Relaxed point defects in Sc7PI12 (R-3)

Each is one defect in a periodic cell, named by the atoms that it adds and removes. Nearby atoms may have rearranged, and its site needn't be the most stable one. Unless it was free, the lattice is the bulk crystal's, which may come from another functional.

One Sc vacancy (I36P3Sc20, charge -3), relaxed in r2SCAN+rVV10:
59
Lattice="0 0 -9.9326 7.4171 -12.8467 0 -7.4171 -12.8467 0" pbc="T T T"
Sc -1.454 -18.544 -9.675
Sc 1.954 -17.68 -9.68
Sc -0.493 -15.166 -9.673
I -1.135 -21.091 -8.268
I 2.888 -20.082 -8.315
I -3.997 -18.152 -8.313
I 4.005 -16.129 -8.268
I -2.865 -14.175 -8.271
I 1.119 -13.156 -8.319
I 5.147 -12.174 -8.258
I -5.703 -11.21 -8.252
I -1.741 -10.247 -8.288
I 2.332 -9.24 -8.292
I -0.58 -6.214 -8.285
I 0.56 -2.297 -8.254
P 0.005 -17.132 -8.243
Sc 0.495 -19.152 -6.871
Sc -1.987 -16.551 -6.869
Sc 1.508 -15.694 -6.873
Sc 0.004 -8.567 -6.713
Sc -0.489 -23.731 -6.41
Sc 5.954 -14.242 -6.413
Sc -5.479 -13.407 -6.408
I 1.094 -21.679 -5.002
I -4.478 -15.802 -5.004
I 3.388 -13.908 -5.006
P -7.415 -12.846 -4.97
I 0.561 -10.876 -4.997
I -2.282 -7.893 -5
I 1.72 -6.92 -4.998
I -1.721 -18.775 -4.939
I 2.287 -17.799 -4.94
I -0.558 -14.817 -4.941
I -3.386 -11.784 -4.935
I 4.481 -9.892 -4.935
I -1.091 -4.016 -4.938
Sc 5.483 -12.286 -3.531
Sc -5.95 -11.451 -3.527
Sc 0.492 -1.962 -3.53
Sc -0.001 -17.128 -3.226
Sc -1.507 -10.001 -3.065
Sc 1.989 -9.144 -3.07
Sc -0.494 -6.542 -3.066
I -0.555 -23.394 -1.686
I 0.582 -19.482 -1.653
I 1.743 -15.445 -1.653
I 5.707 -14.482 -1.687
I -5.147 -13.518 -1.68
I 2.865 -11.52 -1.668
I -4.003 -9.564 -1.668
P -0.003 -8.562 -1.696
I 1.139 -4.603 -1.67
I -2.33 -16.457 -1.648
I -1.116 -12.54 -1.619
I 4 -7.542 -1.626
I -2.886 -5.61 -1.621
Sc 0.494 -10.529 -0.265
Sc -1.952 -8.013 -0.259
Sc 1.457 -7.15 -0.263

One Sc vacancy (I36P3Sc20, charge -1, atomic moments summing to 1.3 μB), relaxed in r2SCAN+rVV10:
59
Lattice="0 0 -9.9326 7.4171 -12.8467 0 -7.4171 -12.8467 0" pbc="T T T"
Sc -1.473 -18.556 -9.681
Sc 1.972 -17.694 -9.683
Sc -0.499 -15.141 -9.679
I -1.12 -21.111 -8.267
I 2.886 -20.09 -8.315
I -4.004 -18.153 -8.311
P 0.003 -17.132 -8.263
I 4.009 -16.113 -8.275
I -2.888 -14.174 -8.263
I 1.119 -13.152 -8.316
I 5.15 -12.181 -8.26
I -1.738 -10.238 -8.28
I 2.317 -9.234 -8.277
I -0.578 -6.223 -8.278
I -5.718 -11.231 -8.227
I 0.554 -2.3 -8.248
Sc 0.5 -19.15 -6.879
Sc -1.993 -16.558 -6.881
Sc 1.501 -15.689 -6.88
Sc 0 -8.565 -6.687
Sc -0.517 -23.683 -6.436
Sc 5.925 -14.263 -6.443
Sc -5.433 -13.45 -6.427
I 1.105 -21.702 -4.999
I -1.718 -18.776 -4.95
I 2.29 -17.798 -4.95
I -4.498 -15.823 -4.994
I -0.571 -14.819 -4.952
I 3.399 -13.877 -5.001
P -7.415 -12.847 -4.969
I 0.569 -10.871 -4.99
I 4.498 -9.873 -4.95
I -2.283 -7.898 -4.991
I 1.717 -6.919 -4.992
I -3.394 -11.817 -4.939
I -1.103 -3.991 -4.943
Sc 5.436 -12.242 -3.512
Sc -5.921 -11.429 -3.497
Sc 0.521 -2.011 -3.504
Sc 0.002 -17.13 -3.255
Sc -1.499 -10.005 -3.058
Sc 1.995 -9.137 -3.058
Sc -0.498 -6.544 -3.059
I -0.549 -23.395 -1.689
I 0.58 -19.473 -1.659
I -2.314 -16.46 -1.659
I 1.74 -15.455 -1.657
I 5.723 -14.46 -1.712
I -5.148 -13.511 -1.68
I 2.889 -11.521 -1.673
I -4.009 -9.58 -1.662
P -0.001 -8.563 -1.675
I 1.123 -4.582 -1.666
I -1.117 -12.543 -1.621
I 4.008 -7.542 -1.628
I -2.886 -5.604 -1.624
Sc 0.501 -10.553 -0.258
Sc -1.97 -8 -0.255
Sc 1.475 -7.139 -0.257

One Sc vacancy (I36P3Sc20, charge -2, atomic moments summing to 0.6 μB), relaxed in r2SCAN+rVV10:
59
Lattice="0 0 -9.9326 7.4171 -12.8467 0 -7.4171 -12.8467 0" pbc="T T T"
Sc -1.464 -18.549 -9.677
Sc 1.96 -17.686 -9.682
Sc -0.498 -15.151 -9.675
I -1.13 -21.1 -8.268
I 2.888 -20.085 -8.316
I -4.001 -18.152 -8.311
P 0.003 -17.131 -8.253
I 4.004 -16.124 -8.272
I -2.881 -14.173 -8.272
I 1.119 -13.153 -8.314
I -5.705 -11.217 -8.255
I -1.737 -10.245 -8.288
I 2.328 -9.238 -8.287
I -0.577 -6.218 -8.287
I 0.561 -2.305 -8.257
I 5.161 -12.183 -8.238
Sc 0.497 -19.149 -6.875
Sc -1.989 -16.552 -6.876
Sc 1.502 -15.692 -6.875
Sc 0.002 -8.568 -6.696
Sc -0.475 -23.691 -6.42
Sc 5.953 -14.277 -6.417
Sc -5.455 -13.423 -6.432
I 1.108 -21.673 -4.999
I -4.499 -15.809 -4.996
I 3.402 -13.9 -4.994
P -7.415 -12.847 -4.97
I 0.567 -10.879 -4.989
I -2.286 -7.897 -4.99
I 1.725 -6.922 -4.991
I -1.724 -18.774 -4.949
I 2.288 -17.799 -4.946
I -0.566 -14.812 -4.948
I -3.397 -11.794 -4.942
I 4.501 -9.885 -4.944
I -1.106 -4.02 -4.944
Sc 5.46 -12.269 -3.508
Sc -5.949 -11.416 -3.524
Sc 0.477 -2.003 -3.521
Sc -0.001 -17.126 -3.243
Sc -1.5 -10.002 -3.062
Sc 1.992 -9.141 -3.062
Sc -0.495 -6.544 -3.063
I -0.557 -23.39 -1.68
I 0.58 -19.477 -1.653
I 1.738 -15.449 -1.651
I 5.706 -14.476 -1.689
I -5.161 -13.509 -1.702
I 2.883 -11.521 -1.666
I -4.003 -9.571 -1.667
P -0.001 -8.563 -1.685
I 1.134 -4.594 -1.668
I -2.326 -16.457 -1.649
I -1.12 -12.541 -1.624
I 4.005 -7.543 -1.628
I -2.886 -5.609 -1.623
Sc 0.5 -10.543 -0.263
Sc -1.959 -8.008 -0.257
Sc 1.468 -7.146 -0.261

One P vacancy (I36P2Sc21, charge +1, atomic moments summing to 1.3 μB), loosely relaxed in r2SCAN+rVV10:
59
Lattice="0 0 -9.9326 7.4171 -12.8467 0 -7.4171 -12.8467 0" pbc="T T T"
Sc -1.502 -18.573 -9.663
Sc 2.016 -17.707 -9.678
Sc -0.498 -15.101 -9.679
I 2.885 -20.113 -8.295
I -4.018 -18.132 -8.286
P 0.005 -17.129 -8.27
I 1.144 -13.142 -8.298
I 5.155 -12.207 -8.304
I -5.707 -11.227 -8.308
I -1.73 -10.229 -8.259
I 2.303 -9.228 -8.254
I -0.584 -6.245 -8.262
I 0.563 -2.306 -8.316
I -1.12 -21.118 -8.248
I 4.026 -16.116 -8.249
I -2.887 -14.153 -8.235
Sc 0.506 -19.158 -6.86
Sc -1.996 -16.54 -6.864
Sc 1.512 -15.689 -6.877
Sc -0.005 -8.568 -6.608
Sc -0.467 -23.779 -6.32
Sc 6.014 -14.242 -6.324
Sc -5.508 -13.412 -6.341
I 1.129 -21.719 -5.007
I -1.731 -18.775 -4.963
I 2.317 -17.798 -4.955
I -4.559 -15.793 -4.987
I -0.562 -14.792 -4.953
I 3.45 -13.852 -5.008
I 0.563 -10.899 -4.962
I -2.306 -7.893 -4.966
I 1.728 -6.91 -4.961
I -3.444 -11.813 -4.945
I 4.547 -9.907 -4.947
I -1.088 -3.966 -4.927
Sc 5.591 -12.301 -3.62
Sc -6.028 -11.498 -3.608
Sc 0.465 -1.846 -3.604
Sc 0.011 -17.123 -3.319
Sc 1.997 -9.145 -3.053
Sc -0.504 -6.54 -3.053
Sc -1.505 -10.002 -3.046
I -0.571 -23.285 -1.68
I 0.573 -19.447 -1.661
I -2.293 -16.46 -1.663
I 5.631 -14.56 -1.698
I -5.034 -13.537 -1.681
I 2.889 -11.519 -1.663
I -4.012 -9.598 -1.666
I 1.107 -4.58 -1.661
I 1.729 -15.46 -1.65
I -1.123 -12.55 -1.613
P -0.004 -8.564 -1.65
I 4.015 -7.538 -1.625
I -2.9 -5.6 -1.63
Sc 1.49 -7.117 -0.251
Sc 0.506 -10.576 -0.235
Sc -2.011 -7.999 -0.245
Sc 0 -0.006 -0.203

One P vacancy (I36P2Sc21, charge +3), relaxed in r2SCAN+rVV10:
59
Lattice="0 0 -9.9326 7.4171 -12.8467 0 -7.4171 -12.8467 0" pbc="T T T"
Sc -1.515 -18.596 -9.684
Sc 2.027 -17.72 -9.679
Sc -0.478 -15.113 -9.713
I 2.886 -20.114 -8.289
I -4.027 -18.133 -8.306
P -0.005 -17.145 -8.295
I -2.875 -14.135 -8.317
I 1.117 -13.141 -8.298
I -1.733 -10.209 -8.27
I 2.301 -9.22 -8.268
I -0.57 -6.236 -8.27
I 0.549 -2.301 -8.251
I -1.12 -21.146 -8.241
I 4.015 -16.102 -8.249
I 5.154 -12.216 -8.223
I -5.733 -11.237 -8.218
Sc 0.497 -19.17 -6.881
Sc -2.017 -16.552 -6.881
Sc 1.493 -15.693 -6.898
Sc 0.004 -8.557 -6.622
Sc -5.11 -13.582 -6.496
Sc -0.562 -23.681 -6.285
Sc 6.044 -14.165 -6.214
I 1.134 -21.786 -4.972
I -1.705 -18.795 -4.978
I 2.292 -17.804 -4.968
I -4.461 -15.9 -4.98
I -0.565 -14.811 -4.972
I 3.425 -13.836 -4.998
I 0.569 -10.881 -4.961
I 4.464 -9.792 -4.961
I -2.282 -7.891 -4.961
I 1.713 -6.899 -4.955
I -1.131 -3.911 -4.966
I -3.431 -11.853 -4.933
Sc -6.073 -11.554 -3.746
Sc 0.558 -1.987 -3.68
Sc 5.116 -12.113 -3.44
Sc 0.003 -17.136 -3.308
Sc 2.028 -9.14 -3.054
Sc -0.487 -6.523 -3.051
Sc -1.485 -9.999 -3.03
I -0.546 -23.383 -1.695
I 0.58 -19.461 -1.662
I -2.295 -16.471 -1.662
I 1.745 -15.486 -1.663
I 5.737 -14.462 -1.729
I -5.156 -13.474 -1.723
I -4.003 -9.586 -1.677
I 1.128 -4.55 -1.688
I -1.104 -12.551 -1.634
I 2.885 -11.555 -1.617
P 0.016 -8.547 -1.637
I 4.036 -7.558 -1.629
I -2.875 -5.576 -1.642
Sc -2.02 -7.975 -0.254
Sc 1.526 -7.094 -0.25
Sc 0.49 -10.579 -0.219
Sc 0.001 0.001 -0.012

One P vacancy (I36P2Sc21, charge -1, atomic moments summing to 1.3 μB), loosely relaxed in r2SCAN+rVV10:
59
Lattice="0 0 -9.9326 7.4171 -12.8467 0 -7.4171 -12.8467 0" pbc="T T T"
Sc -1.47 -18.553 -9.662
Sc 1.976 -17.686 -9.664
Sc -0.496 -15.137 -9.661
I 5.189 -12.183 -8.356
I -1.138 -21.088 -8.25
I 2.891 -20.09 -8.307
I -4.009 -18.133 -8.3
I 1.132 -13.148 -8.304
I -5.738 -11.23 -8.319
I -1.733 -10.236 -8.264
I 2.31 -9.236 -8.261
I -0.581 -6.233 -8.262
I 0.575 -2.224 -8.309
P 0.007 -17.126 -8.249
I 4.019 -16.12 -8.24
I -2.854 -14.167 -8.248
Sc 0.495 -19.141 -6.866
Sc -1.984 -16.547 -6.863
Sc 1.502 -15.693 -6.858
Sc 0.001 -8.565 -6.625
Sc -0.485 -23.831 -6.29
Sc 5.998 -14.195 -6.295
Sc -5.656 -13.317 -6.186
I 1.121 -21.721 -5.025
I -4.546 -15.784 -5.004
I 3.396 -13.855 -4.992
I 0.563 -10.897 -4.975
I -2.302 -7.885 -4.972
I 1.737 -6.909 -4.97
I -1.734 -18.789 -4.947
I 2.307 -17.808 -4.945
I -0.561 -14.795 -4.942
I -3.4 -11.812 -4.945
I 4.514 -9.93 -4.942
I -1.085 -3.985 -4.933
Sc 5.686 -12.365 -3.662
Sc -5.994 -11.533 -3.579
Sc 0.459 -1.833 -3.595
Sc 0.004 -17.131 -3.294
Sc -1.494 -9.998 -3.056
Sc 1.981 -9.144 -3.051
Sc -0.492 -6.558 -3.049
I -0.587 -23.254 -1.709
I 0.588 -19.454 -1.655
I -2.303 -16.465 -1.655
I 1.731 -15.46 -1.654
I 5.609 -14.58 -1.679
I -4.977 -13.584 -1.664
I 2.88 -11.518 -1.67
I -4.019 -9.587 -1.685
P -0.004 -8.568 -1.658
I 1.12 -4.6 -1.663
I -1.109 -12.543 -1.62
I 3.998 -7.538 -1.625
I -2.895 -5.619 -1.621
Sc -7.396 -12.843 -0.332
Sc 0.506 -10.56 -0.252
Sc 1.473 -7.137 -0.25
Sc -1.977 -8.01 -0.248

One P vacancy (I36P2Sc21, charge +2, atomic moments summing to 0.7 μB), relaxed in r2SCAN+rVV10:
59
Lattice="0 0 -9.9326 7.4171 -12.8467 0 -7.4171 -12.8467 0" pbc="T T T"
Sc -1.512 -18.579 -9.683
Sc 2.03 -17.712 -9.687
Sc -0.496 -15.099 -9.698
I -1.123 -21.135 -8.268
I 2.884 -20.115 -8.296
I -4.024 -18.141 -8.305
P 0.005 -17.135 -8.296
I 4 -16.123 -8.271
I -2.9 -14.16 -8.261
I 1.129 -13.139 -8.305
I 5.161 -12.191 -8.268
I -5.706 -11.214 -8.284
I -1.73 -10.222 -8.266
I 2.301 -9.229 -8.262
I -0.573 -6.228 -8.255
I 0.537 -2.286 -8.247
Sc 0.502 -19.163 -6.883
Sc -1.999 -16.558 -6.884
Sc 1.509 -15.693 -6.903
Sc -0.007 -8.559 -6.611
Sc -0.523 -23.623 -6.378
Sc -5.353 -13.473 -6.339
Sc 6.135 -14.058 -6.15
I 1.147 -21.747 -4.984
I -1.716 -18.794 -4.976
I 2.303 -17.805 -4.972
I -4.487 -15.871 -4.979
I -0.557 -14.804 -4.973
I 3.452 -13.858 -5.002
I 0.561 -10.894 -4.97
I 4.51 -9.842 -4.952
I -2.303 -7.888 -4.964
I 1.724 -6.902 -4.96
I -1.125 -3.943 -4.962
I -3.448 -11.819 -4.923
Sc -6.147 -11.639 -3.761
Sc 5.347 -12.233 -3.56
Sc 0.556 -2.056 -3.563
Sc 0.009 -17.131 -3.325
Sc 1.986 -9.138 -3.06
Sc -0.502 -6.53 -3.053
Sc -1.493 -9.996 -3.046
I -0.559 -23.375 -1.698
I 0.575 -19.454 -1.672
I -2.293 -16.463 -1.67
I 1.728 -15.47 -1.665
I 5.691 -14.51 -1.662
I -5.094 -13.503 -1.68
I 2.91 -11.54 -1.68
I -3.991 -9.57 -1.665
I 1.127 -4.558 -1.67
I -1.115 -12.553 -1.625
P -0.002 -8.555 -1.642
I 4.012 -7.545 -1.628
I -2.89 -5.583 -1.636
Sc 0.496 -10.579 -0.232
Sc -2.009 -7.975 -0.238
Sc 1.495 -7.117 -0.239
Sc -7.391 -12.855 -0.064

One I vacancy (I35P3Sc21, charge +1), relaxed in r2SCAN+rVV10:
59
Lattice="0 0 -9.9326 7.4171 -12.8467 0 -7.4171 -12.8467 0" pbc="T T T"
Sc -1.343 -18.584 -9.77
Sc 2.013 -17.683 -9.665
Sc -0.495 -15.123 -9.675
I 2.868 -20.105 -8.301
P 0.014 -17.116 -8.267
I 4.037 -16.116 -8.256
I -2.94 -14.269 -8.274
I 1.119 -13.14 -8.312
I 5.113 -12.167 -8.285
I -5.711 -11.18 -8.289
I -1.744 -10.244 -8.269
I 2.28 -9.186 -8.269
I -0.572 -6.237 -8.267
I 0.568 -2.338 -8.296
I -1.219 -21.036 -8.238
Sc 0.493 -19.126 -6.874
Sc 1.529 -15.685 -6.88
Sc -1.87 -16.454 -6.752
Sc -0.026 -8.571 -6.605
Sc -0.51 -23.708 -6.35
Sc 5.937 -14.281 -6.363
Sc -5.459 -13.413 -6.373
I -4.507 -15.862 -5.061
I 1.101 -21.703 -5.01
I -1.741 -18.763 -4.955
I 2.315 -17.801 -4.963
I 3.416 -13.864 -4.993
I -3.407 -11.856 -4.956
I 0.576 -10.892 -4.978
I -2.328 -7.896 -4.983
I 1.73 -6.902 -4.984
P -0.004 -0.007 -4.954
I -0.492 -14.745 -4.93
I 4.523 -9.863 -4.916
I -1.113 -3.993 -4.934
Sc 5.439 -12.275 -3.553
Sc -5.933 -11.418 -3.565
Sc 0.499 -2.007 -3.562
Sc 0.032 -17.119 -3.313
Sc -1.532 -10.033 -3.096
Sc 1.969 -9.13 -3.053
Sc -0.509 -6.57 -3.062
I 0.652 -19.458 -1.681
I 1.734 -15.458 -1.655
I 5.68 -14.51 -1.65
I -5.111 -13.529 -1.654
I 2.89 -11.509 -1.669
I -4.038 -9.604 -1.683
P -0.061 -8.613 -1.703
I -0.574 -23.348 -1.641
I -2.298 -16.481 -1.65
I -1.148 -12.566 -1.618
I -2.888 -5.602 -1.623
I 1.135 -4.595 -1.623
I 3.984 -7.455 -1.518
Sc 0.48 -10.575 -0.267
Sc -2.007 -8.019 -0.267
Sc 1.363 -7.191 -0.298
Sc 7.409 -12.845 -0.017

One I vacancy (I35P3Sc21, charge -1), relaxed in r2SCAN+rVV10:
59
Lattice="0 0 -9.9326 7.4171 -12.8467 0 -7.4171 -12.8467 0" pbc="T T T"
Sc -1.48 -18.555 -9.664
Sc 1.964 -17.703 -9.676
Sc -0.492 -15.145 -9.67
I 5.171 -12.136 -8.361
I -5.75 -11.164 -8.362
I 0.547 -2.225 -8.388
I -1.13 -21.108 -8.254
I 2.879 -20.098 -8.287
I -4.017 -18.135 -8.303
P 0.004 -17.131 -8.256
I 4.006 -16.126 -8.259
I -2.871 -14.161 -8.25
I 1.14 -13.156 -8.308
I -1.738 -10.258 -8.263
I 2.331 -9.241 -8.255
I -0.578 -6.233 -8.276
Sc 0.49 -19.137 -6.863
Sc -1.983 -16.556 -6.87
Sc 1.499 -15.696 -6.865
Sc 0.003 -8.577 -6.668
Sc 5.952 -14.27 -6.399
Sc -5.459 -13.404 -6.399
Sc -0.493 -23.711 -6.344
I -4.529 -15.817 -5.04
I 3.439 -13.845 -5
I 0.574 -10.889 -4.971
I -2.291 -7.914 -4.978
I 1.724 -6.925 -4.977
I -1.102 -4.006 -4.976
P 0.002 -0.021 -4.981
I 1.096 -21.728 -4.93
I -1.731 -18.78 -4.941
I 2.298 -17.804 -4.944
I -0.565 -14.813 -4.941
I -3.458 -11.814 -4.909
I 4.581 -9.883 -4.84
Sc 0.496 -1.996 -3.595
Sc -6.053 -11.458 -3.459
Sc 5.562 -12.262 -3.449
Sc 0.005 -17.143 -3.272
Sc -0.497 -6.579 -3.052
Sc -1.505 -10.016 -3.044
Sc 1.99 -9.143 -3.044
I -2.306 -16.466 -1.66
I 1.733 -15.465 -1.659
I 5.672 -14.59 -1.681
I -5.066 -13.581 -1.681
I 2.934 -11.513 -1.657
I -4.035 -9.591 -1.657
P -0.003 -8.583 -1.66
I 1.131 -4.611 -1.686
I 0.559 -19.495 -1.645
I -1.095 -12.557 -1.62
I 4.021 -7.557 -1.604
I -2.897 -5.639 -1.629
Sc -0.04 -25.516 -0.381
Sc 0.515 -10.558 -0.243
Sc -1.972 -8.028 -0.244
Sc 1.473 -7.157 -0.25

One interstitial Sc atom (I36P3Sc22, charge +3), relaxed in r2SCAN+rVV10:
61
Lattice="0 0 -9.9326 7.4171 -12.8467 0 -7.4171 -12.8467 0" pbc="T T T"
Sc -1.419 -18.559 -9.717
Sc 2.006 -17.698 -9.708
Sc -0.492 -15.109 -9.686
I 0.559 -2.327 -8.375
I -1.147 -21.097 -8.26
I 2.907 -20.092 -8.319
I -4.037 -18.152 -8.292
P 0.039 -17.12 -8.295
I 4.035 -16.092 -8.267
I 1.114 -13.132 -8.299
I 5.102 -12.154 -8.323
I -5.686 -11.174 -8.324
I -1.748 -10.222 -8.255
I 2.291 -9.206 -8.257
I -0.629 -6.192 -8.266
I -2.928 -14.201 -8.24
Sc 0.508 -19.14 -6.899
Sc -1.914 -16.548 -6.87
Sc 1.507 -15.682 -6.875
Sc -0.011 -8.576 -6.615
Sc 1.164 -4.514 -6.531
Sc -0.504 -23.655 -6.431
Sc 5.899 -14.254 -6.423
Sc -5.44 -13.406 -6.415
I 1.134 -21.729 -5.022
I -1.711 -18.777 -4.96
I 2.292 -17.805 -4.962
I 3.406 -13.867 -5.003
P 7.403 -12.822 -5.003
I -3.398 -11.866 -4.969
I 0.583 -10.886 -4.969
I 4.521 -9.891 -4.955
I -2.297 -7.889 -4.975
I -4.461 -15.776 -4.89
I -0.551 -14.803 -4.95
I 1.784 -6.898 -4.929
I -1.209 -3.988 -4.912
Sc 5.398 -12.287 -3.581
Sc -5.893 -11.405 -3.593
Sc 0.472 -1.963 -3.556
Sc 0.014 -17.124 -3.274
Sc -1.51 -10.029 -3.072
Sc 1.999 -9.182 -3.012
Sc -0.526 -6.59 -3.022
I -0.58 -23.335 -1.703
I 0.601 -19.472 -1.681
I -2.307 -16.463 -1.651
I 1.739 -15.449 -1.666
I 5.674 -14.5 -1.657
I -5.121 -13.511 -1.656
I 2.881 -11.549 -1.661
I -4.037 -9.595 -1.71
I 1.108 -4.583 -1.692
I -1.152 -12.549 -1.624
P -0.022 -8.61 -1.633
I 3.998 -7.539 -1.618
I -2.888 -5.603 -1.639
Sc -2.055 -8.031 -0.273
Sc 1.473 -7.14 -0.261
Sc 0.484 -10.618 -0.214
Sc -0.021 -25.614 -0.065

One interstitial Sc atom (I36P3Sc22, charge +1, atomic moments summing to 1.4 μB), relaxed in r2SCAN+rVV10:
61
Lattice="0 0 -9.9326 7.4171 -12.8467 0 -7.4171 -12.8467 0" pbc="T T T"
Sc -1.425 -18.564 -9.707
Sc 2.001 -17.702 -9.706
Sc -0.492 -15.12 -9.682
I 0.604 -2.331 -8.356
I -1.141 -21.099 -8.265
I 2.899 -20.097 -8.317
I -4.027 -18.173 -8.29
P 0.037 -17.127 -8.295
I 4.026 -16.094 -8.272
I 1.122 -13.139 -8.302
I 5.095 -12.153 -8.309
I -5.672 -11.177 -8.306
I 2.298 -9.189 -8.268
I -0.671 -6.164 -8.336
I -2.907 -14.197 -8.24
I -1.725 -10.201 -8.246
Sc 0.505 -19.141 -6.897
Sc -1.91 -16.554 -6.871
Sc 1.501 -15.686 -6.881
Sc 0.009 -8.453 -6.628
Sc 1.076 -4.6 -6.545
Sc -0.497 -23.696 -6.402
Sc 5.95 -14.249 -6.423
Sc -5.458 -13.389 -6.393
I 1.131 -21.725 -5.019
I -1.716 -18.789 -4.963
I 2.293 -17.804 -4.965
I -0.555 -14.79 -4.952
I 3.419 -13.874 -5.012
P 7.408 -12.83 -4.986
I -3.4 -11.858 -4.956
I 0.574 -10.849 -4.989
I 4.516 -9.894 -4.951
I -2.305 -7.878 -4.965
I -4.49 -15.791 -4.936
I 1.812 -6.898 -4.891
I -1.238 -3.992 -4.887
Sc 5.434 -12.281 -3.578
Sc -5.924 -11.429 -3.579
Sc 0.464 -1.953 -3.555
Sc 0.006 -17.125 -3.301
Sc -1.49 -10.014 -3.065
Sc 1.977 -9.183 -3.02
Sc -0.515 -6.593 -3.015
I -0.581 -23.337 -1.693
I 0.592 -19.471 -1.684
I -2.309 -16.468 -1.654
I 1.732 -15.456 -1.674
I 5.663 -14.51 -1.66
I -5.107 -13.525 -1.667
I 2.881 -11.545 -1.663
I -4.028 -9.599 -1.706
I 1.112 -4.575 -1.694
I -1.137 -12.55 -1.617
P -0.018 -8.6 -1.649
I 4.001 -7.537 -1.619
I -2.903 -5.616 -1.633
Sc -2.019 -8.045 -0.274
Sc 1.451 -7.143 -0.279
Sc 0.486 -10.575 -0.234
Sc -0.014 -25.644 -0.036

One interstitial Sc atom (I36P3Sc22, charge +2, atomic moments summing to 0.7 μB), relaxed in r2SCAN+rVV10:
61
Lattice="0 0 -9.9326 7.4171 -12.8467 0 -7.4171 -12.8467 0" pbc="T T T"
Sc -1.412 -18.564 -9.716
Sc 2.003 -17.7 -9.709
Sc -0.494 -15.115 -9.684
I 0.554 -2.328 -8.353
I -1.143 -21.098 -8.26
I 2.904 -20.093 -8.32
I -4.021 -18.164 -8.314
P 0.038 -17.123 -8.296
I 4.024 -16.088 -8.268
I 1.118 -13.134 -8.3
I 5.109 -12.15 -8.32
I -5.684 -11.192 -8.315
I 2.298 -9.197 -8.262
I -0.667 -6.184 -8.316
I -2.926 -14.205 -8.237
I -1.735 -10.201 -8.246
Sc 0.508 -19.138 -6.897
Sc -1.907 -16.552 -6.865
Sc 1.498 -15.684 -6.875
Sc 0.01 -8.495 -6.632
Sc 1.137 -4.612 -6.567
Sc -0.501 -23.669 -6.404
Sc 5.908 -14.236 -6.407
Sc -5.447 -13.416 -6.402
P -0.01 -25.672 -4.99
I 1.139 -21.724 -5.018
I -1.712 -18.787 -4.961
I 2.295 -17.803 -4.962
I 3.405 -13.862 -4.995
I -3.403 -11.864 -4.961
I 0.578 -10.855 -4.986
I -2.294 -7.881 -4.978
I -4.493 -15.801 -4.911
I -0.557 -14.79 -4.948
I 4.523 -9.888 -4.945
I 1.806 -6.916 -4.902
I -1.206 -3.979 -4.905
Sc 5.42 -12.279 -3.572
Sc -5.911 -11.415 -3.582
Sc 0.467 -1.95 -3.541
Sc 0.01 -17.123 -3.301
Sc -1.5 -10.018 -3.07
Sc 1.988 -9.18 -3.011
Sc -0.518 -6.593 -3.02
I -0.575 -23.331 -1.689
I 0.601 -19.468 -1.692
I -2.304 -16.468 -1.658
I 1.732 -15.456 -1.673
I 5.666 -14.501 -1.653
I -5.112 -13.518 -1.65
I 2.883 -11.545 -1.661
I -4.033 -9.601 -1.713
I 1.105 -4.577 -1.693
I -1.141 -12.548 -1.62
P -0.022 -8.604 -1.64
I 3.998 -7.534 -1.621
I -2.898 -5.613 -1.642
Sc -2.043 -8.043 -0.277
Sc 1.461 -7.141 -0.27
Sc 0.483 -10.591 -0.222
Sc -0.016 -25.627 -0.063

One interstitial P atom (I36P4Sc21, charge +1), loosely relaxed in r2SCAN+rVV10:
61
Lattice="0 0 -9.9326 7.4171 -12.8467 0 -7.4171 -12.8467 0" pbc="T T T"
Sc 1.831 -17.787 -9.783
Sc -1.545 -18.593 -9.723
Sc -0.555 -15.143 -9.71
I 3.867 -16.234 -8.516
I 5.072 -12.231 -8.365
I 0.54 -2.336 -8.399
I 2.885 -20.059 -8.3
I -4.043 -18.14 -8.302
P -0.073 -17.155 -8.322
I -2.926 -14.172 -8.255
I 1.091 -13.178 -8.321
I -1.141 -21.126 -8.237
I -5.697 -11.181 -8.227
I -1.67 -10.198 -8.242
I 2.367 -9.241 -8.244
I -0.504 -6.159 -8.208
Sc 0.467 -19.134 -6.909
Sc -2.032 -16.567 -6.91
Sc 1.415 -15.724 -6.924
Sc 0.065 -8.54 -6.656
Sc 5.197 -14.838 -6.522
Sc -0.442 -23.771 -6.263
Sc -5.455 -13.308 -6.236
P 6.914 -13.439 -5.754
I 1.171 -21.596 -5.053
I -1.768 -18.789 -4.985
I 2.249 -17.786 -4.984
I -4.591 -15.758 -4.992
I -0.641 -14.853 -4.977
I -3.154 -11.837 -5.028
I 0.635 -10.84 -4.957
I 3.152 -13.859 -4.905
I 4.592 -9.934 -4.941
I -2.249 -7.91 -4.95
I 1.767 -6.907 -4.949
I -1.173 -4.098 -4.88
P -6.915 -12.257 -4.182
Sc 5.454 -12.388 -3.7
Sc 0.441 -1.925 -3.671
Sc -5.2 -10.856 -3.411
Sc -0.068 -17.154 -3.278
Sc -1.418 -9.971 -3.008
Sc 2.029 -9.129 -3.022
Sc -0.468 -6.56 -3.024
I 0.504 -19.535 -1.725
I -2.371 -16.454 -1.691
I 1.667 -15.495 -1.693
I 5.698 -14.513 -1.708
I 2.925 -11.525 -1.674
I 1.142 -4.566 -1.698
I -5.072 -13.464 -1.571
I -1.092 -12.519 -1.612
P 0.071 -8.54 -1.612
I 4.043 -7.555 -1.631
I -2.887 -5.633 -1.633
I -0.539 -23.356 -1.539
I -3.87 -9.46 -1.415
Sc 0.553 -10.552 -0.223
Sc 1.544 -7.101 -0.211
Sc -1.833 -7.905 -0.149
Sc 0.001 0.001 -0.002
